Relaxed structures from a DFT study of Ru(CO) adsorbed on Ru/Si-terminated CsCl-type RuSi(110)

They can include metastable forms and reference structures, such as a clean host or a free molecule. Learned potentials proposed many of the starting structures, and made any amorphous part.

A slab (CORu33Si32), relaxed in rev-vdW-DF2 with the first 32 atoms held:
67
Lattice="10.1525 0 0 -3.3842 9.5719 0 0 0 22.5" pbc="T T F"
Ru 0.846 1.196 6
Si 3.384 1.196 6
Ru 5.922 1.196 6
Si 8.46 1.196 6
Si 0 3.59 6
Ru 2.538 3.59 6
Si 5.076 3.59 6
Ru 7.614 3.59 6
Ru -0.846 5.982 6
Si 1.692 5.982 6
Ru 4.23 5.982 6
Si 6.768 5.982 6
Si -1.692 8.375 6
Ru 0.846 8.375 6
Si 3.384 8.375 6
Ru 5.922 8.375 6
Si 0 0 8.072
Ru 2.538 0 8.072
Si 5.076 0 8.072
Ru 7.614 0 8.072
Ru -0.846 2.393 8.072
Si 1.692 2.393 8.072
Ru 4.23 2.393 8.072
Si 6.768 2.393 8.072
Si -1.692 4.786 8.072
Ru 0.846 4.786 8.072
Si 3.384 4.786 8.072
Ru 5.922 4.786 8.072
Ru -2.538 7.179 8.072
Si 0 7.179 8.072
Ru 2.538 7.179 8.072
Si 5.076 7.179 8.072
Ru 0.845 1.198 10.087
Ru 5.924 1.194 10.083
Ru 2.543 3.595 10.098
Ru 7.64 3.572 10.065
Ru -0.843 5.983 10.083
Ru 4.223 5.989 10.115
Ru 0.829 8.388 10.075
Ru 5.92 8.37 10.098
Si 3.379 1.199 10.175
Si 8.465 1.196 10.178
Si 0.002 3.586 10.178
Si 5.088 3.592 10.199
Si 1.689 5.998 10.203
Si 6.77 5.97 10.199
Si -1.696 8.379 10.175
Si 3.369 8.374 10.203
Ru 2.525 0.009 12.126
Ru 7.619 0.033 12.122
Ru -0.83 2.381 12.129
Ru 4.229 2.364 12.124
Ru 5.983 4.742 12.131
Ru 0.816 4.77 12.122
Ru -2.511 7.189 12.124
Ru 2.469 7.228 12.14
Si 0.013 7.191 12.228
Si 1.685 9.556 12.227
Si 0.011 0.009 12.284
Si 1.687 2.379 12.283
Si 6.773 2.417 12.265
Si 3.299 4.655 12.304
Si 8.439 4.773 12.265
Si 5.171 7.303 12.3
Ru 4.193 6.012 13.913
C 2.927 6.906 14.977
O 2.142 7.46 15.633

A slab (CORu33Si32), relaxed in rev-vdW-DF2 with the first 32 atoms held:
67
Lattice="10.1525 0 0 -3.3842 9.5719 0 0 0 22.5" pbc="T T F"
Ru 0.846 1.196 6
Si 3.384 1.196 6
Ru 5.922 1.196 6
Si 8.46 1.196 6
Si 0 3.59 6
Ru 2.538 3.59 6
Si 5.076 3.59 6
Ru 7.614 3.59 6
Ru -0.846 5.982 6
Si 1.692 5.982 6
Ru 4.23 5.982 6
Si 6.768 5.982 6
Si -1.692 8.375 6
Ru 0.846 8.375 6
Si 3.384 8.375 6
Ru 5.922 8.375 6
Si 0 0 8.072
Ru 2.538 0 8.072
Si 5.076 0 8.072
Ru 7.614 0 8.072
Ru -0.846 2.393 8.072
Si 1.692 2.393 8.072
Ru 4.23 2.393 8.072
Si 6.768 2.393 8.072
Si -1.692 4.786 8.072
Ru 0.846 4.786 8.072
Si 3.384 4.786 8.072
Ru 5.922 4.786 8.072
Ru -2.538 7.179 8.072
Si 0 7.179 8.072
Ru 2.538 7.179 8.072
Si 5.076 7.179 8.072
Ru 0.84 1.201 10.077
Ru 5.918 1.194 10.083
Ru 2.552 3.588 10.097
Ru 7.627 3.581 10.076
Ru -0.845 5.987 10.083
Ru 4.186 6.014 10.124
Ru 0.869 8.359 10.109
Ru 5.928 8.363 10.097
Si 3.38 1.196 10.175
Si 8.467 1.202 10.172
Si -0.003 3.581 10.172
Si 5.077 3.579 10.182
Si 1.683 5.965 10.192
Si 6.779 5.985 10.182
Si -1.693 8.38 10.175
Si 3.398 8.39 10.191
Ru 2.51 0.02 12.111
Ru 7.635 0.031 12.109
Ru 4.235 2.356 12.129
Ru 9.302 2.395 12.123
Ru 0.823 4.755 12.11
Ru 5.931 4.779 12.09
Ru -2.502 7.186 12.129
Si 5.06 0.004 12.245
Si -0.01 7.192 12.244
Si 0.011 0.027 12.306
Si 1.67 2.374 12.306
Si 6.765 2.437 12.258
Si 3.307 4.633 12.314
Si 8.418 4.774 12.259
Ru 2.426 7.258 12.256
Si 5.194 7.303 12.313
Ru 4.255 5.965 13.923
C 2.615 7.117 14.211
O 2.355 7.297 15.355

A slab (CORu33Si32), relaxed in rev-vdW-DF2 with the first 32 atoms held:
67
Lattice="10.1525 0 0 -3.3842 9.5719 0 0 0 22.5" pbc="T T F"
Ru 0.846 1.196 6
Si 3.384 1.196 6
Ru 5.922 1.196 6
Si 8.46 1.196 6
Si 0 3.59 6
Ru 2.538 3.59 6
Si 5.076 3.59 6
Ru 7.614 3.59 6
Ru -0.846 5.982 6
Si 1.692 5.982 6
Ru 4.23 5.982 6
Si 6.768 5.982 6
Si -1.692 8.375 6
Ru 0.846 8.375 6
Si 3.384 8.375 6
Ru 5.922 8.375 6
Si 0 0 8.072
Ru 2.538 0 8.072
Si 5.076 0 8.072
Ru 7.614 0 8.072
Ru -0.846 2.393 8.072
Si 1.692 2.393 8.072
Ru 4.23 2.393 8.072
Si 6.768 2.393 8.072
Si -1.692 4.786 8.072
Ru 0.846 4.786 8.072
Si 3.384 4.786 8.072
Ru 5.922 4.786 8.072
Ru -2.538 7.179 8.072
Si 0 7.179 8.072
Ru 2.538 7.179 8.072
Si 5.076 7.179 8.072
Ru 0.849 1.196 10.082
Ru 5.914 1.202 10.115
Ru 2.52 3.602 10.075
Ru 7.611 3.583 10.098
Ru -0.847 5.984 10.087
Ru 4.231 5.98 10.082
Ru 0.851 8.38 10.098
Ru 5.947 8.358 10.065
Si 3.38 1.212 10.202
Si 8.462 1.184 10.199
Si -0.004 3.594 10.175
Si 5.061 3.588 10.202
Si 1.687 5.985 10.175
Si 6.772 5.982 10.178
Si -1.691 8.372 10.178
Si 3.396 8.378 10.199
Ru -0.819 2.403 12.124
Ru 4.16 2.443 12.139
Ru 0.832 4.796 12.126
Ru 5.927 4.819 12.121
Ru -2.522 7.167 12.129
Ru 2.538 7.15 12.124
Ru 4.291 9.529 12.132
Ru -0.876 9.556 12.121
Si 1.705 2.406 12.227
Si 3.376 4.77 12.227
Si 6.864 2.517 12.3
Si -1.681 4.795 12.284
Si -0.005 7.165 12.284
Si 5.081 7.203 12.265
Si 1.607 9.44 12.3
Si 6.747 9.559 12.265
Ru 5.881 1.226 13.91
C 4.611 2.123 14.969
O 3.825 2.679 15.622
